Relaxed structures from a DFT study of interstitial H near the interface of HfO2/SiO2 on Si0.75Ge0.25(001) strained to Si

They can include metastable forms and reference structures, such as a clean host or a free molecule. Learned potentials proposed many of the starting structures, and made any amorphous part.

A periodic cell (Ge22H5Hf33O130Si100, net moment 1 μB), relaxed in r2SCAN:
290
Lattice="10.8885 0 0 0 10.8885 0 1.0626 -0.3853 38.1647" pbc="T T T"
O 2.836 2.766 0.071
O 8.299 8.143 0.122
Si 4.036 3.869 0.22
Si 9.462 9.28 0.198
Si 1.582 1.758 0.324
Si 1.983 7.065 0.294
Si 4.049 9.404 0.277
Si 7.19 6.992 0.399
Si 7.486 1.813 0.487
Si 9.127 3.583 0.484
Ge 2.807 0.067 1.544
Si 0.227 8.147 1.498
Si 8.493 0.059 1.631
Si 5.662 2.786 1.611
Si 3.055 5.51 1.632
Ge 5.574 8.2 1.623
Ge 8.286 5.401 1.733
Ge 0.056 2.767 1.757
Si 4.278 1.385 2.938
Ge 1.544 4.219 2.997
Si 9.792 6.8 2.962
Si 1.503 9.526 2.969
Ge 7 9.628 2.977
Si 6.904 4.101 3.136
Si 4.324 6.814 3.092
Si 9.752 1.302 3.158
Si 5.59 0.057 4.385
Ge 2.916 2.744 4.36
Si 8.339 2.717 4.417
Si 0.186 5.516 4.434
Si 2.901 8.198 4.354
Ge 8.384 8.171 4.351
Si 0.228 -0.042 4.459
Si 5.64 5.496 4.505
Si 1.546 6.871 5.75
Si 1.539 1.384 5.789
Si 6.957 1.398 5.753
Si 4.23 4.148 5.771
Si 9.713 4.109 5.776
Si 7.019 6.851 5.833
Si 9.71 9.539 5.782
Si 4.247 9.555 5.763
Si 2.883 0.027 7.131
Ge 5.614 2.798 7.117
Ge 8.323 0.019 7.151
Si 11.074 2.747 7.16
Ge 2.882 5.505 7.162
Si 8.396 5.487 7.17
Si 5.639 8.222 7.179
Ge 11.044 8.158 7.166
H 5.355 0.233 7.622
Si 4.404 1.242 8.458
Si 9.728 1.371 8.529
Si 1.561 4.085 8.543
Si 4.312 6.823 8.547
Ge 7 4.138 8.558
Si 9.737 6.781 8.602
Si 7.017 9.525 8.595
Ge 1.544 9.559 8.555
Si 11.027 0.003 9.921
Si 2.982 2.765 9.875
Si 5.726 -0.005 10.007
Ge 8.352 2.696 9.957
Si 11.113 5.428 9.952
Si 5.629 5.477 9.956
Ge 2.961 8.176 9.96
Si 8.382 8.162 9.952
Si 1.573 1.392 11.117
Si 9.705 4.108 11.286
Si 1.565 6.8 11.332
Si 6.99 6.826 11.3
Si 4.364 9.549 11.319
Si 7.014 1.348 11.434
Si 4.312 4.097 11.351
Si 9.698 9.537 11.365
Ge 2.95 0.102 12.525
Ge 11.071 2.658 12.543
Si 2.978 5.521 12.706
Ge 8.334 5.465 12.706
Si 11.099 8.173 12.692
Si 8.347 -0.033 12.821
Si 5.661 2.732 12.78
Ge 5.689 8.18 12.77
Ge 1.567 4.065 13.895
Si 1.645 9.585 13.892
Si 4.288 1.323 14.088
Si 9.786 1.313 14.073
Si 9.745 6.84 14.088
Si 6.988 4.094 14.179
Si 4.239 6.895 14.197
Ge 7.037 9.518 14.368
Si 2.642 2.494 15.245
Si 10.922 5.205 15.245
Si 0.55 0.166 15.318
Si 8.719 2.959 15.332
Si 3.259 8.757 15.367
Si 5.053 10.409 15.417
Si 5.842 5.748 15.464
Si 8.254 7.824 15.641
O 1.576 1.364 15.761
O 9.821 4.094 15.814
O 7.063 6.742 15.906
H 0.804 5.814 16.35
O 3.067 3.299 16.589
O 8.183 2.179 16.668
O 11.187 10.235 16.724
H 5.288 -0.044 16.824
O 2.472 8.635 16.837
O 5.112 5.399 16.882
O 8.904 8.066 17.134
Si 1.274 9.349 17.695
O 6.473 3.534 18.047
Si 2.594 3.368 18.134
Si 7.859 2.702 18.166
O 1.068 3.96 18.244
O 10.033 5.895 18.168
Si 5.315 4.638 18.284
Si 9.788 7.484 18.374
O 11.221 8.235 18.395
O 9.224 3.455 18.663
O 2.685 1.887 18.751
O 3.828 4.205 18.806
Si 10.502 4.475 18.817
O 1.962 10.25 18.85
O 7.449 1.486 19.123
O 5.954 5.561 19.453
Si 2.064 0.744 19.692
O 9.001 7.724 19.8
O 0.561 1.265 20.053
O 6.662 10.06 20.144
Si 7.527 0.536 20.415
O 10.726 4.723 20.389
O 9.123 0.246 20.604
O 2.925 0.559 21.042
Si 6.384 5.176 20.97
Si 10.386 1.022 21.219
O 7.827 4.519 21.244
Si 9.193 7.98 21.394
Hf 5.993 8.789 21.475
O 5.279 4.145 21.597
O 6.379 6.65 21.671
O 7.068 1.204 21.805
O 3.246 5.745 21.824
O 10.361 8.945 21.75
Hf 9.713 4.452 21.995
O 4.142 8.219 22.041
O 10.026 2.406 22.063
O 9.319 6.57 22.247
O 7.851 8.561 22.219
O 2.845 3.129 22.327
O 1.543 7.685 22.312
Si 3.883 4.353 22.352
O 11.041 0.27 22.5
Si 3.007 7.173 22.53
O 5.387 10.266 22.737
Hf 3.141 1.022 22.952
O 11.287 4.804 23.309
Hf 0.688 9.223 23.288
Hf 7.576 6.626 23.495
O 2.579 9.942 23.452
Hf 6.572 0.839 23.694
O 4.897 1.948 23.743
O 1.584 1.803 23.897
O 3.833 4.588 24.01
O 6.463 4.997 23.979
Hf 10.428 1.528 24.12
O 8.854 4.853 24.113
O 8.402 1.97 24.165
O 3.34 7.195 24.206
O 5.873 7.605 24.2
Hf 1.839 3.817 24.335
Hf 4.432 9.182 24.286
O 11.455 7.816 24.822
Hf 10.423 6.021 24.895
O 8.723 7.442 24.949
O 10.627 10.589 24.894
Hf 5.032 5.912 25.143
O 6.212 10.137 25.051
O 3.708 0.327 25.216
Hf 7.496 3.595 25.171
O 10.991 3.062 25.418
O 1.373 5.469 25.629
O 6.574 1.66 25.705
Hf 4.535 2.188 25.88
O 2.71 2.999 26.06
O 5.58 4.001 26.089
Hf 2.149 7.306 26.17
O 3.708 8.762 26.189
O 6.691 6.261 26.481
O 3.752 6.012 26.667
O 8.593 9.758 26.682
O 9.782 5.983 26.769
Hf 6.81 -0.256 26.916
Hf 8.289 7.575 26.943
Hf 10.512 10.408 26.948
O 1.446 0.764 27.006
O 1.272 9.108 27.027
O 7.988 3.746 27.064
Hf 3.01 10.463 27.062
O 9.914 1.44 27.19
Hf 0.929 2.703 27.316
O 4.682 0.878 27.51
O 6.484 8.804 27.715
Hf 6.5 4.904 28.049
O 1.937 6.892 28.23
O 9.964 7.934 28.178
O 7.256 1.121 28.35
O 10.38 3.901 28.359
Hf 8.867 2.483 28.534
O 2.231 3.779 28.477
O 4.895 3.657 28.61
Hf 3.37 5.459 28.651
O 8.013 6.161 28.706
Hf 9.945 5.842 28.909
O 5.215 6.376 29.006
O 2.76 9.71 29.024
O 10.609 10.322 29.032
Hf 0.824 8.5 29.136
Hf 5.587 1.869 29.36
O 0.912 1.855 29.503
Hf 5.753 8.316 29.545
O 7.288 3.457 29.559
O 5.399 10.474 29.817
O 3.717 1.497 30.051
O 11.058 6.925 30.271
O 9.267 1.87 30.43
Hf 2.344 2.957 30.357
O 2.893 5.101 30.537
O 7.37 8.194 30.522
Hf 10.887 0.478 30.742
Hf 3.596 10.352 30.676
O 9.524 4.657 30.889
O 4.389 8.458 31.043
O 0.906 9.35 31.044
O 5.837 2.495 31.392
Hf 7.916 3.233 31.55
O 1.934 0.846 31.755
O 1.039 3.677 31.807
Si 10.561 4.494 32.109
Si 7.696 8.393 32.092
O 3.486 3.368 32.226
O 7.057 4.919 32.222
Hf 11.149 7.858 32.298
O 9.867 0.082 32.432
O 2.377 7.201 32.414
O 9.156 7.83 32.358
O 7.447 9.94 32.465
Hf 2.498 5.173 32.614
Si 4.818 2.591 32.667
O 7.79 1.694 32.781
O 11.218 5.802 32.778
O 6.483 7.579 32.906
O 3.198 9.827 32.854
O 4.249 1.106 33.037
Si 8.393 0.234 33.075
Si 2.735 0.465 33.144
O 4.706 5.931 33.091
Hf 4.038 7.94 33.115
O 9.735 3.577 33.205
Si 6.356 5.926 33.238
O 5.425 3.313 33.999
O 11.18 8.715 34.086
O 1.907 0.772 34.459
O 2.42 5.18 34.576
O 8.245 0.053 34.699
O 7.166 5.827 34.651
Si 9.957 3.425 34.868
O 3.398 7.593 34.971
O 11.485 2.876 35.202
O 8.764 2.498 35.406
O 9.618 4.905 35.409
O 9.24 7.461 35.39
O 3.467 2.537 35.473
Si 5.094 2.79 35.526
Si 10.739 8.13 35.517
Si 1.935 1.956 35.578
Si 8.469 6.051 35.608
Si 2.419 6.432 35.596
Si 7.783 1.23 35.706
O 6.17 1.554 35.656
O 11.8 6.965 35.876
O 5.431 3.784 36.776
O 10.798 9.206 36.765
O 1.839 1.267 37.04
O 2.827 5.859 37.066
O 7.855 5.977 37.11
O 8.101 0.77 37.211
H 5.756 9.595 37.232
H 10.685 3.634 37.33
O 4 7.916 37.97

A periodic cell (Ge22H5Hf33O130Si100, net moment 1 μB), relaxed in r2SCAN:
290
Lattice="10.8885 0 0 0 10.8885 0 1.0626 -0.3853 38.1647" pbc="T T T"
O 2.834 2.778 0.055
O 8.343 8.106 0.115
Si 4.036 3.88 0.202
Si 9.466 9.281 0.2
Si 1.584 1.764 0.305
Si 1.994 7.064 0.282
Si 4.078 9.379 0.261
Si 7.202 6.994 0.41
Si 7.506 1.806 0.468
Si 9.142 3.579 0.471
Ge 2.817 0.053 1.499
Si 0.247 8.156 1.504
Si 5.681 2.791 1.574
Si 3.059 5.516 1.633
Si 8.483 0.052 1.652
Ge 8.297 5.387 1.739
Ge 5.6 8.221 1.662
Ge 0.063 2.767 1.758
Si 4.261 1.408 2.849
Ge 1.527 4.246 2.981
Si 9.785 6.82 2.95
Si 1.536 9.526 2.969
Ge 6.957 9.697 3.042
Si 6.917 4.077 3.135
Si 4.346 6.798 3.098
Si 9.776 1.288 3.161
Ge 2.913 2.755 4.317
Si 8.368 2.705 4.421
Si 0.173 5.526 4.44
Si 2.915 8.17 4.362
Ge 8.375 8.193 4.364
Si 5.655 5.462 4.513
Si 0.267 10.841 4.466
Si 5.388 0.246 4.609
H 4.427 1.159 5.458
Si 1.617 1.353 5.788
Si 7.062 1.369 5.802
Si 4.279 4.068 5.771
Si 9.747 4.081 5.783
Si 1.578 6.829 5.756
Si 7.06 6.803 5.827
Si 4.271 9.447 5.818
Si 9.773 9.499 5.779
Si 2.978 0.006 7.169
Ge 8.409 -0.025 7.162
Si 0.233 2.711 7.155
Ge 5.659 2.714 7.164
Ge 2.927 5.449 7.157
Si 8.427 5.454 7.182
Ge 0.209 8.132 7.184
Si 5.679 8.139 7.189
Si 9.762 1.363 8.545
Si 1.557 4.085 8.549
Si 4.315 1.35 8.575
Ge 7.006 4.127 8.568
Si 4.321 6.789 8.564
Si 9.739 6.787 8.602
Si 7.022 9.517 8.565
Ge 1.573 9.57 8.564
Si 5.702 0.013 9.937
Si 11.043 -0.009 9.94
Si 2.966 2.77 9.899
Ge 8.369 2.692 9.959
Si 11.109 5.431 9.954
Si 5.639 5.46 9.977
Ge 2.968 8.162 9.963
Si 8.373 8.169 9.952
Si 1.573 1.381 11.146
Si 9.717 4.098 11.294
Si 1.572 6.789 11.335
Si 6.998 6.821 11.307
Si 4.386 9.545 11.293
Si 7.013 1.327 11.403
Si 4.318 4.089 11.37
Si 9.7 9.528 11.37
Ge 2.974 0.089 12.522
Ge 11.072 2.645 12.557
Si 2.985 5.514 12.713
Ge 8.346 5.458 12.706
Si 11.105 8.162 12.692
Si 8.342 -0.039 12.813
Si 5.672 2.71 12.775
Ge 5.693 8.181 12.764
Ge 1.57 4.059 13.901
Si 1.654 9.579 13.886
Si 4.298 1.313 14.094
Si 9.778 1.305 14.075
Si 9.752 6.833 14.092
Si 6.992 4.086 14.172
Si 4.243 6.896 14.193
Ge 7.038 9.513 14.368
Si 2.647 2.485 15.244
Si 0.552 0.159 15.309
Si 8.719 2.953 15.334
Si 10.926 5.197 15.251
Si 3.261 8.75 15.369
Si 5.057 10.4 15.423
Si 5.843 5.743 15.456
Si 8.256 7.818 15.636
O 1.577 1.356 15.756
O 9.825 4.085 15.817
O 7.069 6.732 15.899
H 0.807 5.806 16.356
O 3.07 3.288 16.59
O 8.18 2.176 16.671
O 11.188 10.225 16.714
H 5.292 -0.059 16.832
O 2.473 8.627 16.838
O 5.109 5.398 16.873
O 8.9 8.063 17.132
Si 1.273 9.344 17.69
O 6.479 3.546 18.044
Si 2.595 3.365 18.133
Si 7.858 2.705 18.166
O 1.069 3.959 18.244
O 10.03 5.892 18.167
Si 5.313 4.642 18.278
Si 9.785 7.482 18.37
O 11.218 8.232 18.393
O 9.226 3.449 18.665
O 2.684 1.886 18.755
O 3.828 4.205 18.802
Si 10.502 4.473 18.816
O 1.957 10.249 18.845
O 7.437 1.493 19.126
O 5.945 5.569 19.449
Si 2.059 0.742 19.689
O 8.997 7.723 19.797
O 11.445 1.264 20.049
O 6.656 10.062 20.142
Si 7.521 0.538 20.413
O 10.725 4.724 20.387
O 9.116 0.249 20.599
O 2.917 0.555 21.041
Si 6.377 5.18 20.963
Si 10.38 1.023 21.214
O 7.821 4.523 21.238
Si 9.187 7.981 21.39
Hf 5.987 8.791 21.471
O 5.273 4.148 21.592
O 6.372 6.652 21.669
O 10.355 8.947 21.747
O 7.063 1.203 21.805
O 3.239 5.747 21.82
Hf 9.706 4.454 21.989
O 4.135 8.221 22.038
O 10.019 2.407 22.058
O 9.313 6.572 22.244
O 7.845 8.562 22.215
O 2.84 3.13 22.322
Si 3.876 4.354 22.347
O 1.536 7.687 22.309
O 11.034 0.272 22.496
Si 3 7.175 22.526
O 5.38 10.268 22.734
Hf 3.135 1.024 22.949
O 11.28 4.806 23.305
Hf 0.681 9.225 23.284
Hf 7.569 6.628 23.492
O 2.572 9.943 23.45
Hf 6.566 0.841 23.692
O 4.891 1.95 23.74
O 1.577 1.805 23.893
O 3.827 4.589 24.005
O 6.456 4.999 23.975
Hf 10.421 1.53 24.115
O 8.846 4.855 24.11
O 8.395 1.973 24.163
O 3.333 7.197 24.202
O 5.866 7.607 24.196
Hf 1.832 3.82 24.331
Hf 4.425 9.183 24.283
O 11.448 7.819 24.818
Hf 10.416 6.024 24.89
O 8.716 7.445 24.945
O 10.62 10.592 24.89
O 6.204 10.139 25.05
Hf 5.024 5.914 25.138
O 3.701 0.33 25.212
Hf 7.489 3.597 25.167
O 10.984 3.065 25.414
O 1.365 5.471 25.625
O 6.567 1.663 25.703
Hf 4.527 2.191 25.876
O 2.702 3.002 26.056
O 5.573 4.003 26.085
Hf 2.141 7.308 26.166
O 3.7 8.764 26.186
O 6.683 6.265 26.477
O 3.745 6.014 26.663
O 8.586 9.761 26.678
O 9.775 5.987 26.764
Hf 6.802 -0.253 26.914
Hf 8.282 7.578 26.939
Hf 10.505 10.411 26.944
O 1.438 0.766 27.003
O 1.265 9.111 27.024
O 7.981 3.75 27.059
Hf 3.003 10.466 27.057
O 9.906 1.444 27.187
Hf 0.922 2.706 27.311
O 4.675 0.881 27.507
O 6.477 8.807 27.712
Hf 6.493 4.908 28.044
O 1.928 6.894 28.226
O 9.957 7.938 28.174
O 7.249 1.125 28.347
O 10.373 3.905 28.356
Hf 8.86 2.488 28.53
O 2.223 3.781 28.474
O 4.887 3.661 28.604
Hf 3.362 5.461 28.646
O 8.006 6.165 28.7
Hf 9.938 5.847 28.905
O 5.206 6.379 29.002
O 2.754 9.712 29.02
O 10.601 10.325 29.028
Hf 0.817 8.503 29.132
Hf 5.579 1.873 29.355
O 0.904 1.859 29.498
Hf 5.744 8.318 29.541
O 7.281 3.463 29.554
O 5.391 10.476 29.812
O 3.71 1.501 30.047
O 11.05 6.93 30.269
O 9.259 1.876 30.426
Hf 2.335 2.96 30.354
O 2.886 5.103 30.533
O 7.36 8.19 30.519
Hf 10.878 0.482 30.736
Hf 3.589 10.355 30.672
O 9.515 4.663 30.885
O 4.382 8.463 31.043
O 0.899 9.355 31.04
O 5.829 2.502 31.386
Hf 7.906 3.241 31.545
O 1.926 0.851 31.748
O 1.029 3.682 31.803
Si 10.551 4.5 32.105
Si 7.687 8.396 32.088
O 3.476 3.371 32.225
O 7.052 4.926 32.225
Hf 11.14 7.864 32.295
O 9.857 0.085 32.426
O 2.368 7.206 32.41
O 9.148 7.837 32.356
O 7.437 9.946 32.451
Hf 2.488 5.177 32.608
Si 4.81 2.593 32.66
O 7.782 1.7 32.775
O 11.209 5.808 32.774
O 6.475 7.586 32.907
O 3.186 9.831 32.852
O 4.242 1.108 33.029
Si 8.382 0.239 33.065
Si 2.726 0.471 33.137
O 4.698 5.936 33.091
Hf 4.028 7.944 33.112
O 9.724 3.588 33.204
Si 6.348 5.933 33.24
O 5.424 3.312 33.99
O 11.17 8.718 34.086
O 1.898 0.783 34.45
O 2.408 5.183 34.571
O 8.231 0.054 34.688
O 7.152 5.835 34.658
Si 9.946 3.434 34.865
O 3.385 7.596 34.968
O 11.478 2.89 35.194
O 8.761 2.497 35.402
O 9.6 4.909 35.417
O 9.228 7.467 35.392
O 3.463 2.544 35.462
Si 5.09 2.796 35.517
Si 10.728 8.134 35.517
Si 1.928 1.97 35.566
Si 8.455 6.06 35.615
Si 2.407 6.435 35.592
Si 7.78 1.229 35.7
O 6.168 1.562 35.664
O 11.789 6.968 35.875
O 5.423 3.802 36.76
O 10.791 9.212 36.765
O 1.831 1.283 37.03
O 2.814 5.857 37.061
O 7.841 5.994 37.12
O 8.115 0.754 37.199
H 5.803 9.556 37.22
H 10.71 3.647 37.327
O 4.028 7.895 37.948

A periodic cell (Ge22H5Hf33O130Si100, charge +1), relaxed in r2SCAN:
290
Lattice="10.8885 0 0 0 10.8885 0 1.0626 -0.3853 38.1647" pbc="T T T"
O 2.856 2.754 0.093
O 8.327 8.135 0.137
Si 4.059 3.855 0.203
Si 9.494 9.269 0.177
Si 1.595 1.75 0.315
Si 2.008 7.054 0.273
Si 4.08 9.391 0.261
Si 7.22 6.977 0.383
Si 7.518 1.805 0.465
Si 9.157 3.578 0.473
Ge 2.832 0.056 1.522
Si 0.254 8.135 1.483
Si 8.548 0.06 1.608
Si 5.692 2.776 1.593
Si 3.076 5.493 1.613
Ge 5.6 8.18 1.606
Ge 8.312 5.39 1.726
Ge 0.074 2.756 1.76
Si 4.297 1.377 2.912
Si 9.825 6.787 2.948
Si 1.525 9.528 2.948
Ge 7.062 9.602 2.923
Ge 1.568 4.212 2.989
Si 6.927 4.086 3.124
Si 4.359 6.78 3.071
Si 9.777 1.295 3.17
Si 5.677 0.07 4.311
Ge 2.955 2.745 4.349
Si 2.889 8.143 4.307
Ge 8.421 8.157 4.335
Si 8.353 2.714 4.424
Si 0.21 5.507 4.43
Si 5.664 5.466 4.505
Si 0.261 10.833 4.465
Si 4.508 9.332 5.53
Si 1.544 1.424 5.778
Si 6.986 1.374 5.764
Si 4.261 4.118 5.784
Si 9.73 4.107 5.778
Si 1.568 6.849 5.765
Si 7.077 6.807 5.809
Si 9.737 9.526 5.772
H 3.666 10.232 6.542
Ge 8.362 0.011 7.144
Ge 5.613 2.735 7.141
Si 11.072 2.762 7.176
Ge 2.905 5.482 7.168
Si 8.42 5.469 7.181
Si 5.711 8.148 7.182
Ge 11.058 8.153 7.164
Si 2.732 0.284 7.424
Si 9.721 1.387 8.544
Si 1.531 4.126 8.563
Ge 6.992 4.135 8.555
Si 4.303 6.826 8.552
Si 9.716 6.812 8.612
Ge 1.499 9.547 8.618
Si 7.008 9.557 8.568
Si 4.318 1.455 8.665
Si 5.685 0.033 9.959
Si 10.993 0.027 9.964
Ge 8.345 2.716 9.969
Si 2.926 2.845 9.955
Si 5.623 5.486 9.961
Si 11.084 5.465 9.967
Ge 2.966 8.185 9.982
Si 8.348 8.198 9.957
Si 1.541 1.413 11.163
Si 9.692 4.127 11.305
Si 1.551 6.818 11.348
Si 6.977 6.843 11.308
Si 4.365 9.576 11.316
Si 6.992 1.357 11.42
Si 4.303 4.148 11.397
Si 9.664 9.553 11.391
Ge 2.948 0.12 12.533
Ge 11.042 2.675 12.574
Ge 8.323 5.485 12.715
Si 2.962 5.556 12.737
Si 11.083 8.191 12.702
Si 8.313 -0.011 12.833
Si 5.649 2.744 12.786
Ge 5.675 8.201 12.774
Ge 1.55 4.087 13.911
Si 1.633 9.606 13.894
Si 4.275 1.342 14.102
Si 9.754 1.329 14.09
Si 9.732 6.859 14.1
Si 6.973 4.112 14.183
Si 4.226 6.927 14.212
Ge 7.017 9.534 14.383
Si 0.529 0.18 15.323
Si 2.626 2.513 15.256
Si 8.698 2.976 15.348
Si 10.907 5.225 15.263
Si 3.241 8.78 15.378
Si 5.036 10.429 15.431
Si 5.823 5.763 15.474
Si 8.242 7.84 15.652
O 1.553 1.382 15.751
O 9.805 4.111 15.813
O 7.051 6.755 15.894
H 0.795 5.84 16.359
O 3.055 3.314 16.593
O 8.16 2.192 16.671
O 11.171 10.241 16.718
H 5.279 -0.025 16.836
O 2.45 8.643 16.834
O 5.095 5.416 16.885
O 8.889 8.078 17.138
Si 1.256 9.36 17.701
O 6.458 3.551 18.038
Si 2.579 3.381 18.143
Si 7.841 2.715 18.177
O 1.053 3.973 18.234
O 10.019 5.904 18.159
Si 5.301 4.653 18.293
Si 9.772 7.49 18.383
O 11.203 8.244 18.393
O 2.673 1.898 18.747
O 9.212 3.465 18.655
O 3.813 4.222 18.807
Si 10.488 4.486 18.822
O 1.953 10.266 18.839
O 7.426 1.497 19.125
O 5.945 5.576 19.452
Si 2.057 0.755 19.695
O 8.984 7.728 19.801
O 11.442 1.273 20.048
O 6.655 10.063 20.137
Si 7.518 0.538 20.414
O 10.719 4.735 20.387
O 9.116 0.254 20.587
O 2.921 0.561 21.037
Si 6.383 5.184 20.969
Si 10.376 1.026 21.214
O 7.826 4.521 21.228
Si 9.185 7.986 21.397
Hf 5.989 8.795 21.477
O 5.278 4.149 21.589
O 6.381 6.656 21.671
O 10.362 8.946 21.737
O 7.065 1.204 21.805
O 3.243 5.745 21.818
Hf 9.705 4.455 21.998
O 4.14 8.218 22.036
O 10.018 2.41 22.056
O 9.311 6.574 22.244
O 7.848 8.571 22.223
O 2.848 3.128 22.32
Si 3.882 4.353 22.348
O 1.541 7.685 22.305
O 11.028 0.27 22.493
Si 3.004 7.172 22.525
O 5.376 10.272 22.734
Hf 3.144 1.022 22.951
O 11.285 4.804 23.303
Hf 0.685 9.222 23.28
O 2.575 9.943 23.446
Hf 7.572 6.631 23.499
Hf 6.57 0.838 23.696
O 4.897 1.95 23.744
O 1.581 1.801 23.888
O 3.833 4.588 24.005
O 6.462 4.998 23.974
Hf 10.426 1.526 24.116
O 8.852 4.852 24.106
O 8.4 1.97 24.162
O 3.337 7.195 24.201
O 5.869 7.606 24.199
Hf 1.839 3.816 24.328
Hf 4.427 9.182 24.284
O 11.455 7.815 24.815
Hf 10.423 6.019 24.891
O 8.725 7.441 24.948
O 10.628 10.588 24.889
O 6.212 10.134 25.047
Hf 5.03 5.91 25.139
O 3.707 0.324 25.211
Hf 7.494 3.594 25.168
O 10.991 3.062 25.412
O 1.372 5.466 25.624
O 6.574 1.657 25.705
Hf 4.535 2.187 25.879
O 2.708 2.997 26.054
O 5.579 3.999 26.086
Hf 2.147 7.303 26.163
O 3.707 8.758 26.186
O 6.693 6.255 26.477
O 3.751 6.009 26.664
O 8.596 9.753 26.679
O 9.781 5.977 26.765
Hf 6.812 -0.264 26.911
Hf 8.29 7.57 26.941
Hf 10.514 10.405 26.941
O 1.447 0.761 27.005
O 1.271 9.104 27.023
O 7.987 3.739 27.061
Hf 3.011 10.46 27.057
O 9.916 1.438 27.184
Hf 0.929 2.7 27.307
O 4.682 0.874 27.509
O 6.488 8.795 27.711
Hf 6.5 4.898 28.044
O 1.932 6.885 28.225
O 9.965 7.925 28.178
O 7.258 1.112 28.346
O 10.381 3.894 28.358
Hf 8.867 2.476 28.527
O 2.231 3.773 28.474
O 4.895 3.647 28.606
Hf 3.368 5.455 28.643
O 8.014 6.152 28.704
Hf 9.946 5.836 28.902
O 5.214 6.369 29.002
O 2.762 9.699 29.017
O 10.611 10.316 29.028
Hf 0.825 8.494 29.127
Hf 5.589 1.86 29.352
O 0.916 1.848 29.505
Hf 5.76 8.307 29.54
O 7.288 3.448 29.557
O 5.398 10.458 29.81
O 3.722 1.484 30.055
Hf 2.351 2.948 30.349
O 11.059 6.919 30.271
O 9.266 1.86 30.427
O 2.898 5.094 30.535
O 7.377 8.186 30.52
Hf 10.891 0.471 30.734
Hf 3.595 10.338 30.668
O 9.527 4.644 30.893
O 4.395 8.445 31.043
O 0.917 9.342 31.038
O 5.846 2.477 31.391
Hf 7.92 3.219 31.54
O 1.94 0.835 31.759
O 1.049 3.668 31.805
Si 10.569 4.482 32.105
Si 7.703 8.387 32.088
O 3.495 3.36 32.224
O 7.068 4.906 32.224
Hf 11.155 7.845 32.278
O 9.875 0.072 32.431
O 2.384 7.191 32.414
O 9.163 7.827 32.364
O 7.451 9.935 32.464
Hf 2.504 5.163 32.601
Si 4.825 2.578 32.661
O 7.801 1.69 32.794
O 11.224 5.792 32.777
O 6.492 7.571 32.906
O 3.209 9.816 32.858
Si 8.401 0.226 33.069
Si 2.743 0.454 33.142
O 4.255 1.101 33.053
O 4.716 5.921 33.093
Hf 4.048 7.93 33.101
O 9.753 3.563 33.21
Si 6.366 5.919 33.232
O 5.436 3.3 33.996
O 11.202 8.698 34.079
O 1.92 0.76 34.464
O 2.428 5.161 34.573
O 8.26 0.039 34.698
O 7.179 5.819 34.65
Si 9.973 3.414 34.863
O 3.411 7.582 34.972
O 11.499 2.868 35.217
O 8.786 2.487 35.423
O 9.635 4.891 35.417
O 9.258 7.45 35.398
O 3.483 2.524 35.493
Si 5.109 2.775 35.514
Si 10.761 8.113 35.501
Si 1.949 1.946 35.572
Si 8.486 6.039 35.594
Si 2.434 6.419 35.58
Si 7.801 1.218 35.695
O 6.188 1.545 35.668
O 11.818 6.953 35.891
O 5.447 3.772 36.771
O 10.82 9.196 36.754
O 1.849 1.261 37.046
O 2.847 5.844 37.058
O 7.876 5.964 37.106
O 8.12 0.751 37.209
H 5.798 9.586 37.226
H 10.738 3.641 37.334
O 4.028 7.906 37.967
